Relaxed structures from a DFT study of interstitial H in amorphous In-Ga-Zn oxide (In:Ga:Zn = 1:1:4)

They can include metastable forms and reference structures, such as a clean host or a free molecule. Learned potentials proposed many of the starting structures, and made any amorphous part.

A periodic cell (Ga12HIn12O84Zn48, charge +1), relaxed in r2SCAN:
157
Lattice="12.5053 0 0 0 12.5053 0 0 0 12.5053" pbc="T T T"
O 1.262 1.881 0.291
Zn 11.088 7.296 0.534
Zn 1.11 9.414 0.452
Ga 3.685 5.185 0.612
In 7.827 5.481 0.602
O 9.946 5.642 0.587
Zn 3.583 8.404 0.571
O 5.207 10.979 0.621
O 5.491 8.055 0.743
O 10.487 12.189 0.704
Zn 6.667 9.701 0.781
O 1.743 5.253 1.017
O 5.992 2.778 1.135
O 0.518 11.117 1.118
Ga 7.458 1.687 1.198
In 10.818 1.764 1.262
Zn 1.221 3.44 1.457
Zn 1.415 0.324 1.571
O 8.953 2.642 1.695
O 2.207 8.319 1.931
O 11.809 3.494 2.146
O 3.227 0.545 2.166
Zn 1.143 6.662 2.242
Zn 10.707 5.058 2.322
O 11.705 6.79 2.337
In 5.064 12.146 2.267
O 4.267 5.24 2.399
O 7.049 5.864 2.449
Zn 5.467 6.992 2.423
Zn 5.891 4.099 2.53
O 6.98 0.561 2.649
O 7.003 9.628 2.634
In 11.432 11.303 2.592
O 12.276 0.787 2.678
O 1.877 3.179 3.378
O 11.936 9.398 3.429
O 9.541 11.154 3.487
Zn 8.803 3.202 3.62
Ga 11.003 7.84 3.718
O 9.168 7.979 3.667
Ga 8.48 9.688 3.692
Zn 2.921 1.56 3.8
Zn 2.848 8.175 3.791
Zn 8.661 0.28 3.924
Zn 2.988 4.745 3.903
O 9.563 4.966 3.893
In 12.345 2.657 3.984
O 6.913 3.368 3.998
Zn 8.131 6.291 4.017
O 4.806 7.895 4.02
O 9.962 1.727 4.117
O 1.796 6.388 4.146
Zn 5.749 9.573 4.131
O 5.134 11.409 4.23
Zn 6.228 1.544 4.257
O 4.51 2.188 4.689
Zn 0.576 9.635 4.977
O 2.549 9.568 5.114
O 11.353 6.843 5.228
O 2.448 0.284 5.284
O 7.454 9.907 5.3
Zn 3.538 11.223 5.3
Zn 5.805 4.081 5.445
O 12.228 4.346 5.442
O 7.477 0.678 5.538
O 4.094 5.106 5.514
O 6.837 5.918 5.508
Ga 0.572 6.15 5.556
O 12.279 11.269 5.572
Zn 10.322 4.955 5.714
Zn 5.032 6.863 5.703
O 12.328 1.696 5.803
Zn 10.365 1.581 6.002
Ga 0.819 0.161 6.106
O 0.715 8.11 6.317
O 10.037 9.285 6.417
Zn 4.03 1.853 6.497
In 6.482 11.618 6.468
O 9.442 3.238 6.678
Ga 8.307 9.157 6.84
Zn 10.801 11.034 6.797
Zn 11.34 7.994 6.922
O 4.739 10.579 6.898
O 2.312 2.849 7.008
O 5.925 2.936 7.02
Zn 0.357 3.239 7.054
Zn 3.021 4.626 7.058
O 9.495 6.111 7.115
O 1.246 5.548 7.25
Ga 7.653 6.113 7.16
In 2.494 8.748 7.16
O 9.938 0.202 7.284
In 7.788 1.977 7.346
O 4.339 7.758 7.31
O 7.196 7.867 7.46
O 0.85 0.251 7.925
O 7.449 10.362 7.972
O 3.957 0.793 8.112
O 6.749 0.387 8.335
Zn 3.763 11.431 8.419
Zn 2.166 1.513 8.474
Zn 10.057 3.745 8.504
In 5.729 9.102 8.491
O 2.205 10.296 8.55
O 7.035 5.183 8.587
O 11.806 2.785 8.74
Zn 5.617 3.879 8.695
O 11.337 10.43 8.692
O 3.913 4.837 8.826
O 11.864 7.365 8.807
Ga 0.88 6.315 8.893
Zn 9.967 6.732 8.9
Zn 3.997 6.727 9.053
In 10.647 0.875 9.151
O 8.937 2.19 9.19
O 2.209 7.608 9.16
H 10.584 10.831 9.207
Zn 0.552 11.381 9.207
Zn 8 11.723 9.201
Zn 5.242 0.937 9.603
O 9.441 8.411 9.641
O 4.981 10.64 9.799
O 9.913 5.098 9.871
O 5.333 7.688 10.005
O 2.147 2.367 10.153
O 5.974 2.652 10.168
Zn 7.938 5.402 10.204
Zn 2.161 9.253 10.241
O 9.571 11.811 10.161
Zn 2.826 4.171 10.268
O 1.082 5.143 10.307
In 11.466 8.834 10.38
O 12.233 0.396 10.467
Zn 7.874 2.211 10.779
In 0.215 2.457 10.783
O 0.424 10.225 10.886
O 4.111 0.371 11.156
Ga 8.647 8.58 11.294
O 7.63 7 11.541
Ga 4.36 11.091 11.499
O 8.061 4.032 11.615
Zn 10.104 4.304 11.646
Ga 5.601 7.038 11.663
Zn 1.465 6.314 11.812
O 7.783 10.105 11.8
Zn 3.01 1.712 11.907
O 11.019 2.691 11.873
Zn 5.582 3.418 11.871
O 2.994 9.815 11.866
O 3.589 3.663 12.043
O 3.459 6.691 11.991
Zn 8.914 11.742 12.038
Zn 12.021 11.728 11.983
O 7.778 0.839 12.122
O 0.287 7.785 12.073
O 10.264 8.772 12.187
O 5.691 5.348 12.427

A periodic cell (Ga12HIn12O84Zn48, charge +1), relaxed in HSE06:
157
Lattice="12.5053 0 0 0 12.5053 0 0 0 12.5053" pbc="T T T"
O 1.264 1.874 0.292
Zn 11.091 7.297 0.536
Zn 1.114 9.417 0.452
Ga 3.68 5.188 0.605
In 7.83 5.505 0.593
O 9.941 5.647 0.598
Zn 3.578 8.405 0.555
O 5.211 10.993 0.606
O 5.482 8.057 0.734
O 10.488 12.198 0.703
Zn 6.659 9.705 0.783
O 1.743 5.249 1.014
O 6 2.778 1.126
O 0.503 11.115 1.114
Ga 7.454 1.681 1.2
In 10.819 1.763 1.278
Zn 1.212 3.436 1.461
Zn 1.403 0.321 1.574
O 8.956 2.607 1.705
O 2.214 8.32 1.928
O 3.217 0.546 2.166
O 11.805 3.487 2.174
Zn 1.149 6.665 2.241
In 5.041 12.15 2.244
Zn 10.713 5.063 2.33
O 11.708 6.798 2.342
O 4.269 5.24 2.384
O 7.059 5.863 2.436
Zn 5.476 6.993 2.414
Zn 5.899 4.103 2.512
O 6.949 0.558 2.64
O 7.023 9.573 2.628
In 11.416 11.303 2.568
O 12.258 0.782 2.68
O 1.878 3.174 3.382
O 11.922 9.416 3.435
O 9.53 11.146 3.455
Zn 8.799 3.192 3.622
Ga 11.013 7.847 3.721
O 9.182 7.976 3.687
Ga 8.487 9.677 3.688
Zn 2.927 1.552 3.808
Zn 2.86 8.177 3.788
Zn 8.643 0.263 3.919
Zn 2.997 4.75 3.897
O 9.564 4.954 3.898
In 12.365 2.663 3.993
O 6.902 3.367 3.991
Zn 8.136 6.282 4.011
O 4.814 7.889 4.016
O 9.933 1.705 4.128
O 1.797 6.385 4.144
Zn 5.762 9.574 4.115
O 5.103 11.383 4.169
Zn 6.228 1.542 4.258
O 4.511 2.169 4.705
Zn 0.576 9.65 4.977
O 2.547 9.562 5.114
O 11.369 6.845 5.223
O 2.437 0.275 5.284
O 7.463 9.922 5.295
Zn 3.538 11.22 5.275
O 7.46 0.664 5.548
Zn 5.819 4.08 5.455
O 12.232 4.345 5.457
O 4.102 5.1 5.515
O 6.849 5.915 5.518
Ga 0.578 6.152 5.555
O 12.286 11.265 5.611
Zn 10.327 4.954 5.715
Zn 5.037 6.86 5.7
O 12.327 1.693 5.792
Zn 10.363 1.582 6
Ga 0.819 0.163 6.116
O 0.719 8.118 6.317
O 10.029 9.284 6.437
Zn 4.025 1.863 6.51
In 6.496 11.616 6.492
O 9.428 3.224 6.692
Ga 8.299 9.16 6.829
Zn 10.8 11.03 6.814
Zn 11.345 7.996 6.914
O 4.755 10.598 6.877
O 2.308 2.855 7.026
O 5.945 2.941 7.032
Zn 0.352 3.219 7.058
Zn 3.019 4.633 7.061
O 9.503 6.11 7.118
O 1.262 5.576 7.242
Ga 7.665 6.12 7.164
In 2.488 8.756 7.152
O 9.938 0.204 7.287
O 4.335 7.78 7.303
In 7.788 1.967 7.352
O 7.191 7.87 7.442
O 0.854 0.261 7.93
O 7.44 10.347 7.976
O 3.96 0.794 8.12
O 6.757 0.382 8.338
Zn 3.78 11.425 8.405
Zn 2.176 1.512 8.484
Zn 10.049 3.725 8.519
In 5.728 9.091 8.486
O 2.208 10.305 8.528
O 7.048 5.203 8.594
Zn 5.63 3.901 8.697
O 11.319 10.433 8.713
O 11.794 2.766 8.751
O 3.917 4.846 8.826
O 11.874 7.377 8.809
Ga 0.895 6.34 8.88
Zn 9.998 6.714 8.904
Zn 3.994 6.739 9.045
In 10.629 0.867 9.146
O 2.217 7.63 9.146
O 8.929 2.175 9.195
H 10.579 10.843 9.231
Zn 0.539 11.375 9.19
Zn 7.989 11.702 9.211
Zn 5.241 0.955 9.604
O 9.454 8.384 9.661
O 4.977 10.619 9.792
O 9.909 5.088 9.879
O 5.345 7.682 9.999
O 2.12 2.376 10.16
O 5.976 2.666 10.169
Zn 7.945 5.408 10.216
Zn 2.159 9.276 10.226
O 9.564 11.812 10.16
Zn 2.81 4.176 10.259
O 1.095 5.178 10.289
In 11.463 8.829 10.383
O 12.203 0.387 10.461
Zn 7.867 2.222 10.786
In 0.2 2.416 10.788
O 0.416 10.215 10.874
O 4.101 0.366 11.146
Ga 8.658 8.582 11.302
Ga 4.359 11.092 11.488
O 8.065 4.041 11.632
O 7.633 7.01 11.55
Zn 10.103 4.303 11.66
Ga 5.601 7.044 11.661
Zn 1.465 6.317 11.812
O 7.796 10.099 11.812
Zn 3.007 1.724 11.898
O 11.052 2.713 11.913
Zn 5.583 3.437 11.873
O 2.993 9.824 11.859
O 3.593 3.673 12.033
O 3.462 6.689 11.989
Zn 12.009 11.713 11.976
Zn 8.909 11.75 12.039
O 7.772 0.842 12.123
O 0.286 7.786 12.076
O 10.274 8.774 12.186
O 5.699 5.362 12.423

A periodic cell (Ga12In12O84Zn48), relaxed in r2SCAN:
156
Lattice="12.5053 0 0 0 12.5053 0 0 0 12.5053" pbc="T T T"
O 0.506 7.753 0.132
O 1.248 1.889 0.306
Zn 11.121 7.359 0.478
In 7.834 5.442 0.622
O 9.948 5.674 0.574
Zn 3.606 8.427 0.598
O 5.179 10.93 0.64
Ga 3.672 5.158 0.654
O 10.519 12.171 0.745
O 5.511 8.016 0.784
Zn 1.167 9.437 0.806
Zn 6.665 9.67 0.808
O 5.986 2.721 1.141
O 1.768 5.253 1.077
Ga 7.464 1.644 1.215
O 0.538 11.162 1.223
In 10.811 1.75 1.298
Zn 1.194 3.461 1.467
Zn 1.426 0.374 1.611
O 8.937 2.629 1.71
O 2.376 8.372 2.094
O 3.25 0.585 2.18
O 11.783 3.516 2.16
Zn 1.097 6.801 2.166
Zn 10.694 5.097 2.325
In 5.055 12.117 2.275
O 4.276 5.212 2.439
O 11.64 6.812 2.38
Zn 5.891 4.058 2.537
O 7.049 5.828 2.466
Zn 5.455 6.958 2.473
O 6.973 0.531 2.671
O 12.295 0.853 2.724
O 7.006 9.681 2.662
In 11.51 11.364 2.826
O 1.873 3.205 3.4
O 11.968 9.357 3.436
Zn 8.791 3.199 3.641
O 9.552 11.145 3.562
O 9.133 7.964 3.683
Ga 8.474 9.683 3.747
Zn 2.935 1.6 3.815
Ga 10.975 7.833 3.789
Zn 2.945 4.805 3.927
O 9.562 4.955 3.92
Zn 2.888 8.124 3.948
Zn 8.628 0.259 3.959
In 12.347 2.742 4.011
O 6.895 3.324 4.011
Zn 8.109 6.265 4.048
O 9.922 1.702 4.127
O 4.855 7.865 4.097
O 1.751 6.419 4.176
Zn 5.742 9.572 4.155
O 5.112 11.408 4.24
Zn 6.211 1.504 4.286
O 4.513 2.197 4.745
Zn 0.617 9.641 4.969
O 2.57 9.603 5.192
O 2.437 0.311 5.275
O 11.334 6.909 5.333
O 7.416 9.909 5.329
Zn 3.545 11.262 5.347
O 12.231 11.365 5.281
Zn 5.75 4.027 5.46
O 12.206 4.385 5.486
O 6.806 5.827 5.515
O 7.443 0.653 5.587
O 4.057 5.11 5.564
Ga 0.542 6.216 5.619
Zn 10.323 5.062 5.743
O 12.301 1.74 5.808
Zn 5.053 6.851 5.794
Ga 0.776 0.187 6.028
Zn 10.34 1.621 6.01
O 0.767 8.141 6.336
O 9.96 9.275 6.294
In 6.497 11.577 6.525
Zn 4.019 1.87 6.554
Zn 10.762 11.044 6.62
O 9.383 3.198 6.74
Ga 8.278 9.086 6.857
O 4.725 10.591 6.942
O 2.296 2.864 7.045
O 5.911 2.904 7.074
Zn 0.337 3.263 7.088
Zn 2.965 4.665 7.107
O 9.405 6.055 7.148
Zn 11.479 8.35 7.092
O 9.927 0.169 7.237
Ga 7.589 6.058 7.18
O 1.186 5.58 7.324
O 7.058 7.824 7.332
In 2.491 8.806 7.256
In 7.774 1.926 7.413
O 4.283 7.742 7.384
O 0.833 0.22 7.85
O 7.43 10.293 8.001
O 3.953 0.801 8.167
O 11.674 10.216 8.166
O 6.794 0.317 8.432
Zn 2.125 1.483 8.472
In 5.711 9.055 8.531
Zn 3.821 11.436 8.505
Zn 10.058 3.653 8.551
O 6.942 5.194 8.635
O 11.805 2.719 8.748
Zn 5.554 3.86 8.734
O 2.288 10.303 8.692
O 3.862 4.84 8.883
Zn 9.967 6.718 8.891
O 11.767 7.435 8.871
Ga 0.769 6.385 8.952
In 10.668 0.683 9.12
Zn 3.91 6.737 9.142
Zn 0.567 11.288 9.079
O 2.135 7.63 9.249
O 8.993 2.042 9.253
Zn 8.017 11.586 9.286
O 9.121 8.405 9.438
Zn 5.263 0.905 9.655
O 9.891 5.063 9.862
O 5.059 10.634 9.861
In 10.944 9.434 9.97
O 5.31 7.663 10.051
O 2.099 2.353 10.154
O 6 2.625 10.193
Zn 7.925 5.333 10.207
O 9.668 11.508 10.176
Zn 2.734 4.173 10.295
O 1.026 5.204 10.367
Zn 1.906 9.225 10.383
O 12.225 0.33 10.469
Zn 7.904 2.174 10.821
In 0.162 2.381 10.788
O 0.213 10.19 10.813
O 4.09 0.347 11.184
Ga 8.56 8.485 11.226
O 7.59 6.924 11.542
Ga 4.316 11.054 11.52
O 8.08 3.99 11.637
Zn 10.129 4.322 11.657
Ga 5.564 6.984 11.705
O 7.806 10.042 11.841
Zn 2.986 1.707 11.904
O 11.011 2.693 11.917
Zn 5.561 3.386 11.887
Zn 1.477 6.341 11.852
O 10.276 8.646 11.887
O 2.922 9.826 11.915
O 3.569 3.653 12.046
O 3.49 6.684 12.037
Zn 12.043 11.644 12.031
O 7.818 0.771 12.147
Zn 8.966 11.672 12.089
O 5.687 5.295 12.472

A periodic cell (Ga12HIn12O84Zn48, net moment 1 μB), relaxed in r2SCAN:
157
Lattice="12.5053 0 0 0 12.5053 0 0 0 12.5053" pbc="T T T"
O 0.451 7.833 0.034
O 1.208 1.88 0.288
Zn 11.078 7.392 0.389
Ga 3.688 5.208 0.625
In 7.808 5.419 0.588
O 9.927 5.703 0.556
Zn 3.646 8.498 0.57
O 5.251 10.968 0.584
O 5.562 8.079 0.744
Zn 6.782 9.741 0.745
H 8.302 10.618 0.818
O 10.587 12.249 0.814
Zn 1.133 9.435 0.861
O 1.774 5.295 1.039
O 6.002 2.799 1.141
Ga 7.47 1.716 1.239
O 0.546 11.189 1.208
In 10.878 1.834 1.315
Zn 1.223 3.484 1.399
Zn 1.445 0.398 1.603
O 8.972 2.674 1.691
O 3.283 0.667 2.088
O 2.385 8.385 2.059
O 11.831 3.576 2.176
Zn 1.126 6.793 2.164
In 5.062 12.16 2.207
Zn 10.703 5.135 2.295
O 11.663 6.856 2.29
O 4.292 5.285 2.414
O 7.07 5.87 2.437
Zn 5.497 7.035 2.439
Zn 5.886 4.118 2.554
O 7.014 9.641 2.64
O 6.981 0.561 2.662
O 12.342 0.897 2.752
In 11.508 11.437 2.842
O 1.933 3.255 3.352
O 11.986 9.417 3.396
Zn 8.81 3.208 3.625
O 9.556 11.171 3.601
Ga 10.999 7.88 3.679
O 9.161 8.007 3.671
Zn 2.962 1.619 3.77
Ga 8.472 9.713 3.763
Zn 3.014 4.831 3.916
O 9.592 4.962 3.899
Zn 2.92 8.175 3.924
Zn 8.612 0.274 4.029
In 12.444 2.786 4.005
O 6.915 3.33 3.981
Zn 8.157 6.289 4.004
O 9.917 1.707 4.132
O 1.795 6.456 4.148
O 4.885 7.909 4.084
O 5.049 11.404 4.131
Zn 5.756 9.629 4.175
Zn 6.2 1.512 4.266
O 4.519 2.235 4.712
Zn 0.575 9.679 4.988
O 2.4 0.284 5.134
O 11.358 6.885 5.186
O 2.536 9.605 5.201
Zn 3.544 11.269 5.308
O 12.194 11.403 5.313
O 7.428 9.955 5.353
Zn 5.84 4.047 5.468
O 12.259 4.429 5.46
O 4.139 5.143 5.541
O 6.882 5.826 5.473
O 7.372 0.653 5.598
Ga 0.578 6.239 5.56
Zn 10.322 4.975 5.738
O 12.347 1.787 5.807
Zn 5.126 6.889 5.776
Ga 0.803 0.217 6.008
Zn 10.403 1.694 6.01
O 0.642 8.21 6.346
O 9.951 9.304 6.379
Zn 4.126 1.932 6.541
Zn 10.686 11.101 6.561
In 6.539 11.616 6.692
O 9.421 3.26 6.756
Zn 11.235 7.987 6.878
Ga 8.255 9.099 6.921
O 4.723 10.621 6.91
O 2.388 2.924 6.977
O 9.734 0.248 7.119
O 5.99 2.885 7.063
Zn 0.439 3.353 7.05
Zn 3.03 4.735 7.078
Ga 7.671 6.088 7.129
O 9.501 6.207 7.065
O 6.996 7.812 7.235
O 1.26 5.688 7.272
O 4.213 7.739 7.344
In 2.408 8.807 7.253
In 7.858 1.845 7.437
O 1.022 0.22 7.807
O 4.003 0.831 8.122
O 7.375 10.239 8.09
Zn 2.194 1.583 8.422
O 11.279 10.823 8.43
Zn 3.759 11.473 8.448
O 7.01 5.182 8.546
In 5.617 9.021 8.451
O 6.831 0.288 8.561
Zn 10.168 3.537 8.58
O 12.004 3.01 8.696
Zn 5.58 3.887 8.688
O 2.24 10.333 8.688
O 11.754 7.513 8.792
O 3.871 4.835 8.887
Ga 0.764 6.441 8.912
Zn 10.011 6.635 8.929
Zn 3.852 6.733 9.139
Zn 0.536 11.423 9.109
In 10.281 0.18 9.165
O 2.117 7.689 9.236
O 9.074 1.978 9.281
O 9.126 8.337 9.301
Zn 5.259 0.961 9.637
O 9.887 5.003 9.845
O 5.118 10.73 9.806
Zn 7.367 11.187 9.835
O 5.27 7.664 9.998
In 10.883 9.43 9.951
O 2.064 2.345 10.15
O 6.011 2.678 10.18
Zn 7.913 5.228 10.164
Zn 2.682 4.176 10.282
O 1.045 5.298 10.335
O 12.009 0.322 10.42
Zn 1.872 9.273 10.393
O 9.285 11.344 10.428
In 0.063 2.337 10.63
Zn 7.895 2.154 10.788
O 0.162 10.203 10.779
Ga 8.447 8.396 11.039
O 4.09 0.389 11.165
O 7.568 6.817 11.444
O 7.234 9.728 11.351
Ga 4.341 11.097 11.488
O 8.091 3.95 11.635
Zn 10.13 4.33 11.665
Ga 5.574 7.028 11.667
Zn 1.487 6.415 11.836
O 10.101 8.65 11.83
Zn 2.942 1.72 11.896
O 11.068 2.749 11.938
Zn 5.526 3.401 11.877
O 2.953 9.882 11.878
O 3.54 3.68 12.037
O 3.494 6.752 12.029
Zn 12.066 11.67 12.029
O 7.764 0.808 12.174
Zn 8.985 11.807 12.289
O 5.656 5.327 12.444

A periodic cell (Ga12HIn12O84Zn48, net moment 1 μB), relaxed in HSE06:
157
Lattice="12.5053 0 0 0 12.5053 0 0 0 12.5053" pbc="T T T"
O 0.439 7.853 0.101
O 1.214 1.799 0.32
Zn 11.112 7.296 0.425
Zn 3.466 8.502 0.548
Ga 3.663 5.187 0.616
In 7.773 5.407 0.608
O 9.895 5.684 0.581
O 5.412 11.122 0.55
O 5.418 8.057 0.772
Zn 6.606 9.63 0.847
O 10.632 12.321 0.828
O 1.763 5.234 1.036
O 5.987 2.861 1.167
Ga 7.458 1.807 1.269
O 0.51 11.136 1.296
In 10.918 1.864 1.391
Zn 1.242 3.414 1.413
Zn 0.813 9.262 1.398
Zn 1.47 0.333 1.632
O 8.992 2.711 1.711
O 2.362 8.287 2.135
O 3.3 0.561 2.155
O 11.864 3.579 2.226
Zn 10.681 5.096 2.311
Zn 1.167 6.619 2.271
O 11.702 6.785 2.327
In 5.118 12.157 2.254
O 4.252 5.273 2.414
O 7.049 5.898 2.438
Zn 5.421 6.992 2.442
Zn 5.866 4.149 2.585
O 6.994 0.621 2.667
O 7.087 9.697 2.65
O 12.389 0.907 2.805
In 11.551 11.482 2.941
O 12.087 9.366 3.311
O 1.955 3.216 3.369
O 9.218 8.012 3.648
O 9.603 11.177 3.587
Zn 8.814 3.214 3.656
Ga 11.044 7.847 3.675
Zn 2.969 1.564 3.791
Ga 8.534 9.713 3.751
O 9.579 4.976 3.918
Zn 8.626 0.284 3.968
In 12.489 2.788 4.041
O 6.917 3.383 4.005
Zn 3.043 4.765 3.961
Zn 8.155 6.311 3.994
Zn 2.944 8.121 3.981
O 9.935 1.709 4.115
O 4.901 7.901 4.097
Zn 5.814 9.595 4.146
O 1.819 6.396 4.206
O 5.113 11.39 4.183
Zn 6.212 1.571 4.279
O 4.51 2.233 4.714
Zn 0.607 9.644 4.996
O 2.402 0.257 5.188
O 11.402 6.885 5.191
O 2.558 9.583 5.213
O 7.481 9.951 5.325
Zn 3.557 11.245 5.302
O 12.21 11.363 5.296
Zn 5.861 4.106 5.492
O 12.26 4.417 5.489
O 6.891 5.89 5.495
O 7.412 0.683 5.551
O 4.142 5.146 5.574
Ga 0.593 6.212 5.598
Zn 10.325 4.949 5.738
O 12.341 1.768 5.811
Zn 5.114 6.897 5.795
Ga 0.791 0.201 6.02
Zn 10.393 1.655 6.002
O 0.67 8.217 6.381
O 9.988 9.288 6.358
Zn 4.091 1.967 6.544
In 6.519 11.614 6.527
Zn 10.725 11.066 6.597
O 9.411 3.233 6.746
Zn 11.251 7.964 6.868
Ga 8.29 9.157 6.898
O 4.749 10.611 6.925
O 2.354 2.935 7.002
O 9.774 0.195 7.11
O 5.954 2.949 7.063
Zn 0.406 3.335 7.077
Zn 3.023 4.734 7.11
Ga 7.694 6.137 7.139
O 9.523 6.194 7.052
O 1.266 5.689 7.296
O 7.07 7.865 7.288
In 2.441 8.832 7.276
In 7.812 1.901 7.366
O 4.252 7.771 7.367
O 0.896 0.217 7.828
O 7.403 10.329 8.011
O 3.906 0.842 8.108
O 6.67 0.416 8.343
Zn 2.115 1.563 8.42
In 5.683 9.049 8.445
O 7.013 5.237 8.547
O 11.199 10.742 8.522
Zn 3.834 11.476 8.459
Zn 10.127 3.476 8.596
O 11.967 2.997 8.72
Zn 5.563 3.974 8.675
O 2.282 10.373 8.681
O 11.778 7.465 8.791
O 3.843 4.879 8.921
Ga 0.824 6.452 8.928
Zn 10.04 6.556 8.902
Zn 0.498 11.392 9.116
In 10.211 0.099 9.15
O 9.007 1.921 9.245
Zn 3.878 6.784 9.157
O 2.134 7.732 9.242
O 9.19 8.276 9.345
Zn 5.162 1.102 9.566
Zn 7.219 11.512 9.577
O 5.304 10.795 9.826
O 9.846 4.959 9.858
In 11.07 9.21 9.949
O 5.287 7.736 10.033
O 1.978 2.34 10.153
O 5.971 2.749 10.163
Zn 7.884 5.234 10.183
Zn 2.631 4.168 10.288
O 1.037 5.334 10.36
Zn 1.973 9.341 10.423
O 11.868 0.274 10.468
O 8.941 11.512 10.458
In 12.491 2.267 10.625
Zn 7.834 2.217 10.738
O 0.225 10.196 10.76
O 4.091 0.424 11.113
Ga 8.581 8.228 11.076
H 8.081 10.41 11.383
O 7.531 6.801 11.487
Ga 4.455 11.171 11.486
O 7.535 9.638 11.644
O 8.06 3.964 11.655
Zn 10.099 4.303 11.689
Ga 5.489 7.032 11.692
O 10.22 8.576 11.815
O 3.149 9.916 11.802
Zn 2.899 1.706 11.859
Zn 5.49 3.406 11.893
Zn 1.436 6.421 11.888
O 11.084 2.754 11.995
O 3.514 3.662 12.03
O 3.448 6.733 12.022
Zn 12.126 11.589 12.074
O 7.678 0.94 12.186
Zn 9.186 12.328 12.165
O 5.615 5.338 12.45

A periodic cell (Ga12HIn12O84Zn48, charge -1), relaxed in r2SCAN:
157
Lattice="12.5053 0 0 0 12.5053 0 0 0 12.5053" pbc="T T T"
O 5.691 5.265 0.042
O 0.439 7.815 0.048
O 1.153 1.905 0.288
Zn 11.064 7.401 0.41
O 5.275 11.014 0.481
In 7.836 5.381 0.638
O 9.947 5.692 0.582
O 5.597 8.153 0.633
Zn 3.66 8.454 0.601
Zn 6.79 9.822 0.577
Ga 3.658 5.17 0.713
H 8.332 10.448 0.697
Zn 1.164 9.465 0.762
O 10.604 12.279 0.832
O 1.724 5.301 1.043
O 5.993 2.755 1.189
O 0.547 11.197 1.211
Ga 7.501 1.731 1.253
In 10.868 1.842 1.322
Zn 1.192 3.499 1.417
Zn 1.401 0.415 1.623
O 8.974 2.731 1.709
O 3.269 0.799 1.938
O 2.371 8.402 2.044
In 5.045 12.281 2.05
O 11.809 3.573 2.203
Zn 1.109 6.828 2.155
Zn 10.707 5.142 2.33
O 11.647 6.868 2.322
O 4.217 5.116 2.459
O 7.082 5.924 2.469
Zn 5.989 7.536 2.479
Zn 5.866 4.166 2.566
O 6.92 9.367 2.638
O 6.985 0.558 2.655
O 12.313 0.899 2.779
In 11.46 11.43 2.818
O 1.902 3.271 3.36
O 11.957 9.432 3.412
O 9.469 11.1 3.522
Zn 2.969 1.662 3.701
Zn 8.795 3.181 3.663
Ga 10.994 7.892 3.716
O 9.155 7.961 3.719
Ga 8.393 9.636 3.717
Zn 3.005 4.842 3.949
O 9.604 4.926 3.937
Zn 2.959 8.163 3.884
O 4.95 11.443 3.916
Zn 8.555 0.19 4.042
In 12.454 2.787 4.024
O 6.894 3.351 3.998
O 9.837 1.631 4.136
Zn 8.17 6.238 4.067
O 4.906 7.939 4.11
O 1.799 6.468 4.15
Zn 5.672 9.727 4.218
Zn 6.196 1.513 4.258
O 4.498 2.167 4.732
O 2.232 0.286 4.907
Zn 0.58 9.696 4.98
O 2.533 9.628 5.121
Zn 3.465 11.368 5.136
O 11.378 6.912 5.227
O 7.388 9.945 5.332
O 12.135 11.395 5.327
Zn 5.856 4.072 5.501
O 12.276 4.442 5.47
O 6.893 5.859 5.539
O 7.333 0.624 5.619
O 4.158 5.152 5.574
Ga 0.604 6.273 5.578
O 12.284 1.798 5.821
Zn 10.361 4.981 5.761
Zn 5.133 6.929 5.801
Ga 0.753 0.229 5.96
Zn 10.351 1.671 5.997
O 0.706 8.227 6.358
O 9.945 9.302 6.385
Zn 4.15 1.933 6.571
Zn 10.654 11.102 6.59
O 4.571 10.844 6.699
In 6.45 11.628 6.735
O 9.404 3.237 6.767
O 2.359 2.893 6.942
Zn 11.294 8.054 6.908
Ga 8.228 9.11 6.871
O 5.995 2.869 7.074
Zn 0.415 3.35 7.064
Zn 3.022 4.688 7.064
O 9.539 6.159 7.093
O 9.707 0.249 7.163
Ga 7.711 6.074 7.19
In 2.527 8.865 7.184
O 1.279 5.678 7.274
O 4.334 7.84 7.373
O 7.087 7.798 7.412
In 7.857 1.82 7.462
O 1.058 0.223 7.747
O 7.387 10.282 8.046
O 3.993 0.861 8.159
Zn 3.693 11.474 8.348
Zn 2.176 1.598 8.434
O 11.278 10.841 8.444
O 6.817 0.271 8.637
Zn 10.152 3.542 8.586
O 7.09 5.076 8.561
O 2.162 10.338 8.63
O 11.986 2.979 8.711
Zn 5.599 3.864 8.72
O 11.808 7.531 8.795
O 3.879 4.787 8.859
Ga 0.819 6.47 8.903
Zn 10.084 6.629 8.932
In 5.915 8.95 8.912
Zn 3.869 6.708 8.983
Zn 0.54 11.439 9.074
In 10.342 0.227 9.194
O 2.181 7.698 9.207
O 9.07 1.973 9.3
O 9.206 8.319 9.311
Zn 5.223 0.951 9.685
O 4.857 10.629 9.731
Zn 7.593 11.259 9.769
O 9.914 5.006 9.863
O 5.317 7.346 10.009
In 10.889 9.462 9.995
O 2.078 2.359 10.163
O 6.001 2.66 10.224
Zn 7.935 5.245 10.204
Zn 2.715 4.187 10.3
O 1.081 5.315 10.325
Zn 1.886 9.285 10.332
O 12.083 0.336 10.41
O 9.405 11.361 10.497
In 0.085 2.365 10.663
Zn 7.899 2.15 10.816
O 0.176 10.205 10.805
O 7.092 9.601 10.872
Ga 8.447 8.373 11.018
O 4.04 0.378 11.182
Ga 4.259 11.074 11.442
O 7.602 6.789 11.497
O 8.108 3.941 11.656
Zn 10.143 4.337 11.679
Ga 5.56 6.917 11.731
Zn 1.502 6.416 11.843
O 11.046 2.735 11.932
Zn 5.518 3.374 11.928
O 10.072 8.655 11.859
O 2.906 9.839 11.9
Zn 2.929 1.727 11.96
Zn 12.061 11.698 12.032
O 3.535 3.678 12.061
O 3.514 6.704 12.108
O 7.806 0.814 12.202
Zn 8.95 11.74 12.399
